Relaxed point defects in Bi3ScS6 (R-3)

Each is one defect in a periodic cell, named by the atoms that it adds and removes. Nearby atoms may have rearranged, and its site needn't be the most stable one. Unless it was free, the lattice is the bulk crystal's, which may come from another functional.

Sr in place of one Bi atom (Bi17S36Sc6Sr, charge -1), relaxed in r2SCAN:
60
Lattice="5.9196 -10.2531 0 -5.9196 -10.2531 0 0 0 -13.0918" pbc="T T T"
S -1.409 -15.29 -12.271
S 2.164 -14.01 -12.268
S -0.783 -11.618 -12.246
S 3.791 -10.045 -11.687
S -4.491 -8.742 -11.688
S 0.721 -1.944 -11.483
Bi 0.888 -9.554 -11.33
Bi -2.809 -6.29 -11.316
Bi 1.872 -4.674 -11.324
Sc 0.013 -13.674 -10.849
Sr -0.979 -17.724 -10.623
Bi 3.954 -12.38 -10.496
Bi -3.141 -10.738 -10.504
S 2.026 -7.15 -10.315
S -0.773 -4.912 -10.264
S -1.307 -8.451 -10.224
S 0.952 -15.645 -9.518
S -2.174 -13.431 -9.525
S 1.329 -11.886 -9.533
Sc 0.011 -6.835 -8.718
S 4.542 -11.914 -7.905
S -3.747 -10.549 -7.89
S -0.816 -18.408 -7.811
S 0.772 -8.765 -7.162
S 1.32 -5.221 -7.21
S -2.036 -6.53 -7.15
Bi 0.88 -16.395 -6.988
Bi -2.794 -13.113 -6.982
Bi 1.924 -11.518 -6.948
Sc -0.018 -20.437 -6.539
Bi -0.886 -4.107 -6.162
Bi -1.903 -8.979 -6.109
Bi 2.856 -7.431 -6.118
S -1.294 -15.264 -5.888
S 2.076 -13.966 -5.903
S -0.732 -11.738 -5.932
S 0.751 -2.032 -5.209
S 3.735 -9.919 -5.13
S -4.515 -8.534 -5.142
Sc 0.023 -13.662 -4.367
S -0.8 -4.821 -3.597
S -1.353 -8.575 -3.518
S 2.203 -7.17 -3.497
S 0.748 -15.608 -2.806
S -2.038 -13.358 -2.825
S 1.296 -12.038 -2.827
Bi 0.886 -2.733 -2.662
Bi -4 -8.13 -2.571
Bi 3.115 -9.668 -2.547
Sc 0.008 -6.825 -2.191
Bi -1.909 -15.786 -1.752
Bi 2.813 -14.239 -1.761
Bi -0.9 -10.961 -1.74
S 4.641 -11.9 -1.577
S -3.89 -10.632 -1.65
S -0.729 -18.568 -1.494
S 0.743 -8.873 -0.815
S -2.151 -6.459 -0.839
S 1.369 -5.111 -0.826
Sc 0.026 -0.06 -0.004

Sr in place of one Bi atom (Bi17S36Sc6Sr, charge +1), loosely relaxed in r2SCAN:
60
Lattice="5.9196 -10.2531 0 -5.9196 -10.2531 0 0 0 -13.0918" pbc="T T T"
S -1.423 -15.134 -12.329
S 2.172 -13.951 -12.331
S -0.876 -11.61 -12.259
S 0.79 -2.093 -11.674
Bi -2.956 -6.08 -11.356
Bi 1.903 -4.712 -11.431
Bi 0.622 -9.533 -11.315
S 4.633 -9.722 -11.222
S -5.222 -9.047 -11.18
Sc 0.076 -13.547 -10.863
Bi 4.196 -12.439 -10.444
Bi -3.152 -11.051 -10.416
S 1.89 -7.182 -10.376
Sr -1.163 -17.192 -10.316
S -1.502 -8.468 -10.253
S -0.917 -4.9 -10.295
S 1.481 -11.781 -9.65
S -2.146 -13.431 -9.489
S 1.019 -15.451 -9.433
Sc -0.064 -6.871 -8.729
S 4.622 -12.04 -7.908
S -3.749 -10.663 -7.852
S -0.807 -18.409 -7.762
S 1.296 -5.226 -7.3
S 0.751 -8.786 -7.227
S -2.033 -6.542 -7.116
Bi 1.899 -11.538 -7.003
Bi 0.926 -16.4 -6.92
Bi -2.825 -13.153 -6.895
Sc -0.008 -20.458 -6.531
Bi -1.86 -9.024 -6.14
Bi 2.85 -7.425 -6.149
Bi -0.879 -4.143 -6.147
S -0.706 -11.76 -5.978
S -1.29 -15.305 -5.876
S 2.092 -13.968 -5.901
S 3.696 -9.961 -5.206
S -4.501 -8.557 -5.188
S 0.753 -2.044 -5.169
Sc 0.029 -13.664 -4.391
S -1.308 -8.626 -3.558
S -0.743 -4.832 -3.561
S 2.218 -7.175 -3.511
S 0.757 -15.629 -2.864
S -2.069 -13.375 -2.884
S 1.323 -12.054 -2.863
Bi 3.116 -9.684 -2.631
Bi -3.983 -8.11 -2.644
Bi 0.891 -2.775 -2.641
Sc 0.006 -6.887 -2.2
Bi -1.911 -15.79 -1.821
Bi 2.829 -14.322 -1.836
Bi -0.842 -10.945 -1.809
S -0.684 -18.599 -1.573
S -3.79 -10.571 -1.597
S 4.588 -11.899 -1.528
S 1.386 -5.158 -0.87
S 0.772 -8.915 -0.827
S -2.17 -6.501 -0.842
Sc -5.83 -10.346 -0.23
